Relaxed structures: Fm-3m SnF3(100) on Fm-3m LiI(100)

1 cell of SnF3(100) on 2 of LiI(100), with [01-1] along [001]; the film is strained by −2.8% and −2.8% in the plane and +0.2% along its normal. The learned potential PET-MAD placed the film on the substrate, for up to three pairs of terminations. DFT then relaxed up to 6 Å on each side of the interface, with the rest of the substrate held and the rest of the film rigid, and the same atoms of each slab alone.

The interface (30 F, 14 I, 14 Li and 10 Sn atoms), relaxed in r2SCAN+rVV10:
68
Lattice="4.2215 4.2215 0 -4.2215 4.2215 0 0 0 53.76" pbc="T T F"
I -2.106 2.107 7.007
I -2.106 6.328 7.007
Li -4.216 4.223 7.273
Li 0.005 4.223 7.273
Li -2.097 2.118 9.935
Li -2.097 6.339 9.935
I -4.218 4.219 10.067
I 0.003 4.219 10.067
Li 0 0 12.985
I -2.111 2.111 12.985
I 2.111 2.111 12.985
Li 0 4.221 12.985
I 0 0 15.97
Li -2.111 2.111 15.97
Li 2.111 2.111 15.97
I 0 4.221 15.97
Li 0 0 18.955
I -2.111 2.111 18.955
I 2.111 2.111 18.955
Li 0 4.221 18.955
I 0.02 4.217 21.939
I 4.216 4.22 21.889
Li -2.11 2.131 22.007
Li -2.106 6.305 21.995
Li 4.111 4.224 24.648
I -2.098 2.155 24.942
Li 0.062 4.215 24.949
I -2.08 6.281 24.999
F 0.168 4.151 26.805
F 2.934 4.426 27.94
Sn -2.936 4.467 28.272
F 0.899 6.408 28.375
Sn 1.053 4.435 28.511
F 1.116 2.477 28.899
F -0.845 4.409 29.247
F 1.673 4.742 30.346
F -3.438 4.247 30.401
F 0.35 1.939 32.427
F 3.063 3.811 32.412
Sn -3.45 4.232 32.425
Sn 0.773 4.234 32.425
F -1.519 4.654 32.436
F 1.192 6.524 32.42
F -3.456 4.224 34.406
F 0.785 4.234 34.792
F 1.192 2.303 36.769
F -1.159 3.811 36.761
Sn -3.449 4.234 36.774
Sn 0.772 4.232 36.774
F 2.703 4.654 36.785
F 0.35 6.16 36.776
F 0.765 4.224 38.755
F -3.437 4.234 39.141
F 0.35 1.939 41.125
F 3.063 3.811 41.11
Sn -3.45 4.232 41.123
Sn 0.773 4.234 41.124
F -1.519 4.654 41.135
F 1.192 6.524 41.118
F -3.446 4.192 43.149
F 1.651 4.907 43.165
F -0.786 4.439 44.338
F 1.226 2.503 44.414
Sn 1.127 4.431 45.008
Sn -2.976 4.532 45.258
F 1.022 6.404 45.33
F 3.086 4.435 45.41
F 0.538 3.915 46.754

The strained slab of Fm-3m SnF3(100) alone (30 F and 10 Sn atoms), relaxed in r2SCAN+rVV10:
40
Lattice="4.2215 4.2215 0 -4.2215 4.2215 0 0 0 33.6" pbc="T T F"
F 0.532 3.921 6.798
F 3.043 4.377 8.183
Sn -3.044 4.494 8.325
F 1.008 6.379 8.256
Sn 1.077 4.402 8.559
F 1.142 2.465 9.126
F -0.845 4.431 9.185
F -3.458 4.175 10.424
F 1.586 4.845 10.402
F 3.027 3.774 12.44
F 1.157 6.487 12.448
F 0.314 1.902 12.455
Sn -3.485 4.196 12.453
Sn 0.737 4.197 12.454
F -1.554 4.617 12.465
F -3.492 4.187 14.434
F 0.749 4.197 14.821
F 1.157 2.266 16.797
F -1.194 3.774 16.79
Sn -3.484 4.197 16.803
Sn 0.736 4.196 16.802
F 2.667 4.617 16.814
F 0.314 6.124 16.804
F 0.73 4.187 18.783
F -3.473 4.197 19.17
F 3.027 3.774 21.139
F 1.157 6.487 21.147
F 0.314 1.902 21.154
Sn -3.485 4.196 21.152
Sn 0.737 4.197 21.152
F -1.554 4.617 21.163
F -3.482 4.155 23.177
F 1.616 4.871 23.193
F 1.191 2.466 24.443
F -0.821 4.403 24.367
Sn 1.092 4.394 25.036
Sn -3.011 4.495 25.287
F 3.051 4.398 25.439
F 0.987 6.367 25.359
F 0.502 3.878 26.782
